Relaxed surfaces of Li2VMo3N6 (P63/mcm)

Miller indices refer to the conventional cell with roughly a = 5.0 Å, c = 10.3 Å. A slab's termination, or an adsorbate's site, needn't be the most stable one. Unless it was free, the lattice is the bulk crystal's, which may come from another functional.

A (0001) slab (16 Li, 24 Mo, 48 N and 8 V atoms, net moment 8.2 μB), relaxed in r2SCAN:
96
Lattice="4.9748 0 0 0 8.6258 0 0 0 34.9531" pbc="T T F"
Li 0.056 0.109 7.575
Li 2.507 7.301 7.552
V 2.496 4.264 7.701
N 3.33 2.915 8.534
N 3.316 5.703 8.471
N 0.885 1.44 8.633
N 0.919 4.306 8.552
N 0.883 7.216 8.579
N 3.393 8.623 8.587
Mo 1.724 0.011 9.846
Mo 4.197 1.44 9.817
Mo 4.225 4.317 9.825
Mo 4.208 7.183 9.812
Mo 1.678 2.827 9.874
Mo 1.682 5.793 9.862
N 0.837 1.39 11.135
N 3.347 2.929 11.107
N 0.916 4.316 11.149
N 3.347 5.701 11.095
N 0.846 7.234 11.116
N 3.424 8.622 11.128
V 4.973 0 12.395
Li 2.493 1.445 12.386
Li 4.964 2.864 12.395
V 2.482 4.313 12.369
Li 4.967 5.764 12.391
Li 2.493 7.18 12.38
N 4.049 4.314 13.641
N 1.567 8.625 13.64
N 4.12 1.39 13.658
N 1.635 2.922 13.657
N 1.635 5.705 13.657
N 4.12 7.234 13.658
Mo 3.249 -0.001 14.933
Mo 0.789 1.458 14.931
Mo 3.275 2.856 14.931
Mo 0.763 4.313 14.929
Mo 3.275 5.77 14.931
Mo 0.789 7.167 14.931
N 1.565 0 16.223
N 4.121 1.391 16.205
N 1.634 2.921 16.204
N 4.052 4.313 16.221
N 1.634 5.704 16.204
N 4.121 7.234 16.205
V 0 0 17.476
Li 2.487 1.448 17.477
Li 0 2.865 17.476
V 2.487 4.313 17.478
Li 0 5.761 17.475
Li 2.487 7.178 17.478
N 3.41 0 18.732
N 0.854 1.392 18.749
N 3.341 2.922 18.748
N 0.923 4.313 18.73
N 3.341 5.705 18.748
N 0.854 7.235 18.749
Mo 1.725 0 20.024
Mo 4.187 1.457 20.022
Mo 1.699 2.855 20.022
Mo 4.213 4.314 20.02
Mo 1.699 5.771 20.022
Mo 4.187 7.169 20.022
N 0.852 1.391 21.296
N 3.343 2.923 21.295
N 0.92 4.314 21.313
N 3.343 5.705 21.295
N 0.852 7.233 21.296
N 3.413 8.625 21.312
V 0.005 0 22.584
Li 2.498 1.449 22.558
Li 4.97 2.868 22.567
V 2.49 4.312 22.558
Li 4.969 5.759 22.573
Li 2.495 7.175 22.562
N 4.115 1.383 23.846
N 1.651 2.922 23.818
N 4.038 4.317 23.825
N 1.641 5.705 23.837
N 1.571 8.623 23.804
N 4.115 7.237 23.858
Mo 0.809 1.486 25.079
Mo 3.265 2.873 25.136
Mo 0.763 4.302 25.108
Mo 3.255 5.756 25.141
Mo 0.805 7.145 25.091
Mo 3.237 8.622 25.128
N 1.603 2.873 26.32
N 1.569 0.007 26.401
N 4.132 1.398 26.419
N 4.069 4.316 26.366
N 1.604 5.723 26.374
N 4.146 7.235 26.482
V 4.966 0.049 27.252
Li 2.431 4.204 27.378
Li 4.955 5.638 27.402

A (0001) slab (16 Li, 24 Mo, 48 N and 8 V atoms, net moment 12 μB), relaxed in r2SCAN with the first 48 atoms held:
96
Lattice="4.9748 0 0 0 8.6258 0 0 0 33.6982" pbc="T T F"
V 0 0 12.383
Li 2.487 1.449 12.383
Li 0 2.864 12.383
V 2.487 4.313 12.383
Li 0 5.761 12.383
Li 2.487 7.177 12.383
N 1.559 0 13.638
N 4.047 4.313 13.638
N 4.117 1.39 13.656
N 1.63 2.923 13.656
N 1.63 5.703 13.656
N 4.117 7.236 13.656
Mo 3.244 0 14.93
Mo 0.783 1.458 14.93
Mo 3.27 2.855 14.93
Mo 0.757 4.313 14.93
Mo 3.27 5.771 14.93
Mo 0.783 7.168 14.93
N 1.559 0 16.222
N 4.117 1.39 16.204
N 1.63 2.923 16.204
N 4.047 4.313 16.222
N 1.63 5.703 16.204
N 4.117 7.236 16.204
V 0 0 17.477
Li 2.487 1.449 17.477
Li 0 2.864 17.477
V 2.487 4.313 17.477
Li 0 5.761 17.477
Li 2.487 7.177 17.477
N 3.415 0 18.731
N 0.858 1.39 18.75
N 3.345 2.923 18.75
N 0.928 4.313 18.731
N 3.345 5.703 18.75
N 0.858 7.236 18.75
Mo 1.731 0 20.023
Mo 4.192 1.458 20.023
Mo 1.705 2.855 20.023
Mo 4.218 4.313 20.023
Mo 1.705 5.771 20.023
Mo 4.192 7.168 20.023
N 3.415 0 21.315
N 0.858 1.39 21.297
N 3.345 2.923 21.297
N 0.928 4.313 21.315
N 3.345 5.703 21.297
N 0.858 7.236 21.297
Li 2.531 1.437 7.324
Li 0.043 2.876 7.324
Li 0.043 5.75 7.324
Li 2.531 7.189 7.324
V 0.054 0 7.535
V 2.541 4.313 7.535
N 3.363 0 8.483
N 0.866 1.45 8.48
N 3.353 2.863 8.48
N 0.875 4.313 8.483
N 3.353 5.762 8.48
N 0.866 7.176 8.48
Mo 1.706 0 9.797
Mo 4.173 1.451 9.808
Mo 1.685 2.862 9.808
Mo 4.194 4.313 9.797
Mo 1.685 5.764 9.808
Mo 4.173 7.175 9.808
N 3.387 0 11.082
N 0.845 1.396 11.07
N 3.333 2.917 11.07
N 0.899 4.313 11.082
N 3.333 5.708 11.07
N 0.845 7.23 11.07
Li 2.535 1.438 22.506
Li 0.048 2.875 22.506
Li 0.048 5.751 22.506
Li 2.535 7.188 22.506
V 0.043 0 22.681
V 2.53 4.313 22.681
N 1.648 0 23.746
N 4.226 1.386 23.744
N 1.738 2.927 23.744
N 4.135 4.313 23.746
N 1.738 5.699 23.744
N 4.226 7.24 23.744
Mo 3.345 0 25.091
Mo 0.89 1.454 25.091
Mo 3.377 2.858 25.091
Mo 0.858 4.313 25.091
Mo 3.377 5.767 25.091
Mo 0.89 7.171 25.091
N 1.699 0 26.203
N 4.198 1.431 26.201
N 1.711 2.882 26.201
N 4.186 4.313 26.203
N 1.711 5.744 26.201
N 4.198 7.195 26.201

A (11-20) slab (24 Li, 36 Mo, 72 N and 12 V atoms, net moment 15.9 μB), relaxed in r2SCAN:
144
Lattice="8.6258 0 0 0 10.1865 0 0 0 30.4786" pbc="T T F"
Mo 1.412 2.547 7.476
Mo 4.313 2.547 7.48
Mo 7.213 2.547 7.476
N 0 1.303 8.134
N 0 3.791 8.134
N 2.936 1.26 8.199
N 5.69 1.26 8.199
N 2.936 3.834 8.199
N 5.69 3.834 8.199
Li 1.414 5.113 8.966
Li 7.212 5.113 8.966
Li 1.414 10.167 8.966
Li 7.212 10.167 8.966
V 4.313 5.179 9.301
V 4.313 10.101 9.301
N 2.957 6.328 9.819
N 5.669 6.328 9.819
N 2.957 8.952 9.819
N 5.669 8.952 9.819
Mo 0 2.547 9.851
Mo 2.845 2.547 9.869
Mo 5.781 2.547 9.869
N 0 6.337 9.956
N 0 8.943 9.956
Mo 1.456 7.64 10.619
Mo 7.17 7.64 10.619
N 1.399 1.273 10.702
N 4.313 1.279 10.655
N 7.227 1.273 10.702
N 1.399 3.82 10.702
N 4.313 3.814 10.655
N 7.227 3.82 10.702
Mo 4.313 7.64 10.681
V 0 5.125 11.455
V 0 10.154 11.455
Li 2.836 0.007 11.57
Li 5.789 0.007 11.57
Li 2.836 5.086 11.57
Li 5.789 5.086 11.57
Mo 4.313 2.547 12.339
N 1.4 6.377 12.294
N 7.226 6.377 12.294
N 1.4 8.902 12.294
N 7.226 8.902 12.294
Mo 1.449 2.547 12.353
Mo 7.177 2.547 12.353
N 4.313 6.363 12.394
N 4.313 8.917 12.394
N 0 1.264 13.125
N 0 3.829 13.125
N 2.915 1.273 13.194
N 5.71 1.273 13.194
N 2.915 3.82 13.194
N 5.71 3.82 13.194
Mo 0 7.64 13.17
Mo 2.861 7.64 13.153
Mo 5.765 7.64 13.153
Li 1.439 0.008 13.986
V 4.313 0.012 14.028
Li 7.187 0.008 13.986
Li 1.439 5.086 13.986
V 4.313 5.081 14.028
Li 7.187 5.086 13.986
Mo 0 2.547 14.806
Mo 2.857 2.547 14.838
Mo 5.768 2.547 14.838
N 2.913 6.368 14.806
N 5.713 6.368 14.806
N 2.913 8.912 14.806
N 5.713 8.912 14.806
N 0 6.345 14.871
N 0 8.934 14.871
N 4.313 1.252 15.608
N 4.313 3.841 15.608
Mo 1.455 7.64 15.641
Mo 7.17 7.64 15.641
N 1.4 1.275 15.673
N 7.226 1.275 15.673
N 1.4 3.818 15.673
N 7.226 3.818 15.673
Mo 4.313 7.64 15.673
V 0 5.106 16.451
Li 2.874 5.101 16.493
Li 5.752 5.101 16.493
V 0 10.174 16.451
Li 2.874 10.179 16.493
Li 5.752 10.179 16.493
Mo 1.452 2.547 17.326
Mo 4.313 2.547 17.308
Mo 7.174 2.547 17.326
N 1.397 6.367 17.285
N 7.228 6.367 17.285
N 1.397 8.913 17.285
N 7.228 8.913 17.285
N 4.313 6.358 17.354
N 4.313 8.922 17.354
N 0 1.27 18.085
N 0 3.823 18.085
Mo 0 7.64 18.139
Mo 2.864 7.64 18.125
Mo 5.762 7.64 18.125
N 2.913 1.284 18.184
N 5.713 1.284 18.184
N 2.913 3.809 18.184
N 5.713 3.809 18.184
Li 1.477 5.1 18.909
Li 7.149 5.1 18.909
Li 1.477 10.179 18.909
Li 7.149 10.179 18.909
V 4.313 0.032 19.023
V 4.313 5.061 19.023
Mo 0 2.547 19.797
N 0 6.372 19.824
N 2.914 6.366 19.776
N 5.712 6.366 19.776
N 0 8.907 19.824
N 2.914 8.914 19.776
N 5.712 8.914 19.776
Mo 2.857 2.547 19.859
Mo 5.769 2.547 19.859
N 4.313 1.244 20.523
N 4.313 3.85 20.523
Mo 1.468 7.64 20.61
Mo 4.313 7.64 20.628
Mo 7.158 7.64 20.61
N 1.356 1.235 20.659
N 7.27 1.235 20.659
N 1.356 3.858 20.659
N 7.27 3.858 20.659
V 0 0.086 21.178
V 0 5.007 21.178
Li 2.899 0.019 21.513
Li 5.727 0.019 21.513
Li 2.899 5.074 21.513
Li 5.727 5.074 21.513
N 1.377 6.353 22.28
N 4.313 6.396 22.345
N 7.249 6.353 22.28
N 1.377 8.927 22.28
N 4.313 8.884 22.345
N 7.249 8.927 22.28
Mo 0 7.64 22.999
Mo 2.9 7.64 23.003
Mo 5.725 7.64 23.003

A (11-24) slab (24 Li, 36 Mo, 72 N and 12 V atoms, net moment 9 μB), relaxed in r2SCAN:
144
Lattice="8.6258 0 0 0 14.2394 0 0 0 24.5968" pbc="T T F"
Mo 0 4.247 7.452
Mo 2.827 4.336 7.458
Mo 5.799 4.336 7.458
N 4.313 5.72 7.522
N 1.365 5.813 7.485
N 7.261 5.813 7.485
N 0 2.112 7.56
N 2.856 2.348 7.559
N 5.77 2.348 7.559
Li 2.922 7.416 7.705
Li 5.704 7.416 7.705
Li 2.905 0.249 7.839
Li 5.721 0.249 7.839
V 0 7.04 7.861
N 4.313 9.049 8.013
N 0 12.62 8.026
N 1.361 8.932 8.065
N 7.264 8.932 8.065
V 0 0.109 8.206
N 2.971 12.267 8.159
N 5.655 12.267 8.159
Mo 0 10.435 8.494
Mo 2.805 10.352 8.505
Mo 5.82 10.352 8.505
Mo 1.451 2.532 9.048
Mo 4.313 2.542 9.03
Mo 7.175 2.532 9.048
N 4.313 0.389 9.339
V 4.313 12.563 9.283
N 1.406 0.462 9.357
N 7.22 0.462 9.357
N 0 4.008 9.385
N 2.904 4.092 9.374
N 5.722 4.092 9.374
V 4.313 5.634 9.542
Li 1.514 12.653 9.619
Li 7.112 12.653 9.619
Li 1.461 5.568 9.668
Li 7.165 5.568 9.668
N 0 7.095 9.815
N 2.913 7.08 9.856
N 5.712 7.08 9.856
N 4.313 10.71 9.907
N 1.389 10.632 9.963
N 7.236 10.632 9.963
Mo 4.313 8.591 10.146
Mo 1.453 8.551 10.164
Mo 7.173 8.551 10.164
Mo 2.876 0.787 10.835
Mo 5.75 0.787 10.835
Mo 0 0.789 10.911
N 4.313 2.246 11.135
N 1.4 2.314 11.133
N 7.226 2.314 11.133
N 0 12.939 11.201
N 2.911 13.003 11.16
N 5.715 13.003 11.16
V 0 3.763 11.392
Li 2.887 3.805 11.401
Li 5.739 3.805 11.401
V 0 10.958 11.423
Li 2.897 10.978 11.447
Li 5.729 10.978 11.447
N 4.313 5.368 11.605
N 0 8.91 11.622
N 1.391 5.278 11.698
N 7.235 5.278 11.698
N 2.925 8.873 11.673
N 5.7 8.873 11.673
Mo 2.853 6.813 11.949
Mo 5.772 6.813 11.949
Mo 0 6.805 11.954
Mo 1.459 13.31 12.648
Mo 4.313 13.319 12.643
Mo 7.166 13.31 12.648
N 2.922 0.606 12.899
N 5.704 0.606 12.899
N 1.387 11.25 12.924
N 7.238 11.25 12.924
N 0 0.516 12.992
N 4.313 11.214 12.975
Li 1.416 9.145 13.15
Li 7.209 9.145 13.15
Li 1.426 2.079 13.196
V 4.313 2.121 13.205
Li 7.2 2.079 13.196
V 4.313 9.166 13.174
N 1.402 7.12 13.436
N 7.224 7.12 13.436
N 4.313 7.184 13.396
N 0 3.639 13.461
N 2.913 3.57 13.464
N 5.713 3.57 13.464
Mo 4.313 5.095 13.686
Mo 1.437 5.097 13.762
Mo 7.189 5.097 13.762
Mo 2.86 11.573 14.432
Mo 5.766 11.573 14.432
Mo 0 11.532 14.451
N 2.924 9.491 14.633
N 5.702 9.491 14.633
N 0 9.414 14.69
N 1.399 13.043 14.74
N 7.226 13.043 14.74
N 4.313 13.029 14.782
Li 2.852 0.316 14.929
Li 5.774 0.316 14.929
Li 2.799 7.471 14.978
Li 5.827 7.471 14.978
V 0 0.25 15.055
N 1.409 1.792 15.223
N 7.217 1.792 15.223
N 4.313 1.876 15.212
N 2.907 5.422 15.239
N 5.719 5.422 15.239
N 0 5.495 15.258
V 0 7.561 15.314
Mo 2.862 3.353 15.549
Mo 5.763 3.353 15.549
Mo 0 3.342 15.567
Mo 4.313 9.689 16.103
Mo 1.507 9.772 16.092
Mo 7.118 9.772 16.092
V 4.313 5.775 16.391
N 1.342 7.856 16.438
N 7.284 7.856 16.438
N 2.951 11.192 16.531
N 5.674 11.192 16.531
N 4.313 7.503 16.57
N 0 11.075 16.583
V 4.313 13.083 16.736
Li 1.408 5.635 16.758
Li 7.218 5.635 16.758
Li 1.391 12.708 16.892
Li 7.235 12.708 16.892
N 1.457 3.536 17.038
N 7.169 3.536 17.038
N 4.313 3.772 17.037
N 2.948 0.071 17.112
N 5.678 0.071 17.112
N 0 0.164 17.075
Mo 1.486 1.548 17.139
Mo 7.139 1.548 17.139
Mo 4.313 1.637 17.145

A (11-22) slab (24 Li, 36 Mo, 72 N and 12 V atoms, net moment 9.2 μB), relaxed in r2SCAN:
144
Lattice="8.6258 0 0 0 11.3364 0 0 0 28.4146" pbc="T T F"
N 2.915 2.584 7.372
N 5.711 2.584 7.372
N 4.313 5.281 7.928
V 4.313 3.353 8.202
Mo 2.801 0.916 8.301
Mo 5.825 0.916 8.301
N 4.313 10.874 8.26
Mo 0 0.795 8.365
N 1.386 10.669 8.377
N 7.24 10.669 8.377
Li 2.922 9.23 8.481
Li 5.703 9.23 8.481
Li 1.585 3.535 8.66
Li 7.04 3.535 8.66
N 1.374 7.626 8.724
N 7.251 7.626 8.724
V 0 8.922 8.729
N 4.313 7.695 8.979
Mo 2.889 6.188 9.063
Mo 5.736 6.188 9.063
Mo 0 6.192 9.156
N 4.313 1.736 9.484
N 1.383 1.627 9.594
N 7.243 1.627 9.594
N 0 4.234 9.866
N 2.888 4.319 9.918
N 5.737 4.319 9.918
Mo 4.313 11.113 10.428
Mo 1.468 11.062 10.473
Mo 7.157 11.062 10.473
N 0 9.573 10.585
N 2.922 9.587 10.65
N 5.704 9.587 10.65
Li 2.911 2.444 10.839
Li 5.715 2.444 10.839
V 0 2.502 10.818
V 4.313 8.13 10.792
Li 1.477 8.07 10.892
Li 7.149 8.07 10.892
N 2.925 6.567 11.042
N 5.701 6.567 11.042
N 0 6.545 11.114
Mo 1.46 5.04 11.239
Mo 7.166 5.04 11.239
Mo 4.313 5.021 11.254
N 0 0.542 11.707
N 2.925 0.531 11.776
N 5.7 0.531 11.776
N 1.394 3.174 12.143
N 7.231 3.174 12.143
N 4.313 3.123 12.224
Mo 0 9.994 12.678
Mo 2.861 10.006 12.709
Mo 5.764 10.006 12.709
N 1.399 8.48 12.905
N 4.313 8.518 12.854
N 7.227 8.48 12.905
Li 1.432 1.293 13.062
V 4.313 1.306 13.091
Li 7.194 1.293 13.062
V 0 6.961 13.103
Li 2.882 6.98 13.088
Li 5.743 6.98 13.088
N 1.39 5.454 13.282
N 7.236 5.454 13.282
N 4.313 5.443 13.362
Mo 0 3.921 13.496
Mo 2.856 3.942 13.479
Mo 5.77 3.942 13.479
N 1.391 10.771 14.014
N 4.313 10.83 13.972
N 7.234 10.771 14.014
N 0 2.019 14.443
N 2.922 2.078 14.4
N 5.704 2.078 14.4
Mo 1.457 8.907 14.935
Mo 4.313 8.928 14.918
Mo 7.169 8.907 14.935
N 0 7.406 15.052
N 2.923 7.394 15.133
N 5.702 7.394 15.133
V 0 0.206 15.324
Li 1.431 5.869 15.326
V 4.313 5.887 15.312
Li 7.195 5.869 15.326
Li 2.881 0.219 15.353
Li 5.745 0.219 15.353
N 2.914 4.368 15.51
N 5.712 4.368 15.51
N 0 4.331 15.56
Mo 1.452 2.842 15.706
Mo 7.174 2.842 15.706
Mo 4.313 2.855 15.737
N 0 9.725 16.191
N 2.918 9.675 16.272
N 5.707 9.675 16.272
N 1.387 0.982 16.639
N 7.238 0.982 16.639
N 4.313 0.97 16.708
Mo 0 7.828 17.16
Mo 2.853 7.809 17.175
Mo 5.773 7.809 17.175
N 4.313 6.304 17.3
N 1.388 6.281 17.372
N 7.238 6.281 17.372
Li 2.836 4.779 17.522
Li 5.79 4.779 17.522
V 0 4.718 17.622
V 4.313 10.347 17.596
Li 1.402 10.405 17.575
Li 7.224 10.405 17.575
N 1.391 3.262 17.765
N 4.313 3.276 17.829
N 7.235 3.262 17.765
Mo 2.844 1.787 17.941
Mo 5.781 1.787 17.941
Mo 0 1.736 17.986
N 1.425 8.53 18.496
N 7.201 8.53 18.496
N 4.313 8.615 18.549
N 2.93 11.222 18.82
N 5.696 11.222 18.82
N 0 11.113 18.931
Mo 4.313 6.657 19.258
N 0 5.154 19.436
Mo 1.424 6.661 19.351
Mo 7.202 6.661 19.351
V 4.313 3.927 19.685
N 2.938 5.222 19.691
N 5.687 5.222 19.691
Li 2.727 9.314 19.755
Li 5.898 9.314 19.755
Li 1.391 3.619 19.934
Li 7.235 3.619 19.934
Mo 4.313 0.717 20.05
N 2.927 2.18 20.037
N 5.699 2.18 20.037
Mo 1.512 0.597 20.114
Mo 7.114 0.597 20.114
N 0 1.975 20.155
V 0 9.496 20.212
N 0 7.568 20.486
N 1.398 10.265 21.042
N 7.227 10.265 21.042
